Relaxed structures: P63mc ZnO(11-20) on I41/amd BaCu2O2(100)

2 cells of ZnO(11-20) on 1 of BaCu2O2(100), with [1-100] along [010]; the film is strained by +1.7% and −3.6% in the plane and +1.0% along its normal. The learned potential PET-MAD placed the film on the substrate, for up to three pairs of terminations. DFT then relaxed up to 6 Å on each side of the interface, with the rest of the substrate held and the rest of the film rigid, and the same atoms of each slab alone.

The strained slab of P63mc ZnO(11-20) alone (56 O and 56 Zn atoms), relaxed in r2SCAN+rVV10:
112
Lattice="5.6927 0 0 0 10.027 0 0 0 34.56" pbc="T T F"
O 3.139 2.246 6.675
O 5.123 4.751 6.675
O 3.138 7.258 6.674
O 5.122 9.764 6.676
Zn 3.396 0.411 6.927
Zn 4.868 2.916 6.926
Zn 3.396 5.424 6.927
Zn 4.868 7.929 6.926
Zn 0.369 0.286 8.27
O 0.324 2.255 8.329
Zn 2.201 2.792 8.271
O 2.246 4.761 8.329
Zn 0.369 5.299 8.27
O 0.325 7.269 8.329
Zn 2.201 7.806 8.271
O 2.246 9.776 8.329
O 3.175 2.266 9.933
O 5.088 4.773 9.933
O 3.175 7.279 9.933
O 5.088 9.786 9.933
Zn 3.199 0.29 9.97
Zn 5.065 2.796 9.971
Zn 3.199 5.303 9.97
Zn 5.065 7.81 9.971
Zn 0.339 0.282 11.566
O 0.344 2.259 11.579
Zn 2.231 2.787 11.567
O 2.226 4.764 11.577
Zn 0.339 5.295 11.566
O 0.344 7.272 11.579
Zn 2.231 7.801 11.567
O 2.226 9.778 11.577
Zn 3.182 0.283 13.197
O 3.188 2.26 13.198
Zn 5.077 2.79 13.198
O 5.075 4.768 13.196
Zn 3.182 5.297 13.197
O 3.188 7.273 13.198
Zn 5.077 7.804 13.198
O 5.075 9.781 13.196
Zn 0.336 0.283 14.829
O 0.341 2.26 14.831
Zn 2.23 2.79 14.831
O 2.229 4.768 14.828
Zn 0.336 5.297 14.829
O 0.341 7.273 14.831
Zn 2.23 7.804 14.831
O 2.229 9.781 14.828
Zn 3.182 0.283 16.461
O 3.188 2.26 16.462
Zn 5.077 2.79 16.463
O 5.075 4.768 16.46
Zn 3.182 5.297 16.461
O 3.188 7.273 16.462
Zn 5.077 7.804 16.463
O 5.075 9.781 16.46
Zn 0.336 0.283 18.093
O 0.341 2.26 18.095
Zn 2.23 2.79 18.095
O 2.229 4.768 18.092
Zn 0.336 5.297 18.093
O 0.341 7.273 18.095
Zn 2.23 7.804 18.095
O 2.229 9.781 18.092
Zn 3.182 0.283 19.725
O 3.188 2.26 19.727
Zn 5.077 2.79 19.727
O 5.075 4.768 19.724
Zn 3.182 5.297 19.725
O 3.188 7.273 19.727
Zn 5.077 7.804 19.727
O 5.075 9.781 19.724
Zn 0.336 0.283 21.357
O 0.341 2.26 21.359
Zn 2.23 2.79 21.359
O 2.229 4.768 21.356
Zn 0.336 5.297 21.357
O 0.341 7.273 21.359
Zn 2.23 7.804 21.359
O 2.229 9.781 21.356
Zn 3.182 0.283 22.989
O 3.188 2.26 22.991
Zn 5.077 2.79 22.991
O 5.075 4.768 22.988
Zn 3.182 5.297 22.989
O 3.188 7.273 22.991
Zn 5.077 7.804 22.991
O 5.075 9.781 22.988
Zn 0.354 0.293 24.593
O 0.327 2.269 24.628
Zn 2.216 2.799 24.595
O 2.242 4.775 24.627
Zn 0.354 5.307 24.593
O 0.327 7.283 24.628
Zn 2.216 7.812 24.595
O 2.242 9.788 24.627
O 3.168 2.255 26.235
O 5.093 4.761 26.232
O 3.168 7.268 26.235
O 5.093 9.774 26.232
Zn 3.217 0.286 26.291
Zn 5.045 2.792 26.292
Zn 3.217 5.299 26.291
Zn 5.045 7.805 26.292
Zn 0.552 0.409 27.632
Zn 2.02 2.916 27.64
Zn 0.552 5.423 27.632
Zn 2.02 7.929 27.64
O 0.293 2.243 27.886
O 2.278 4.75 27.886
O 0.293 7.256 27.886
O 2.278 9.763 27.886
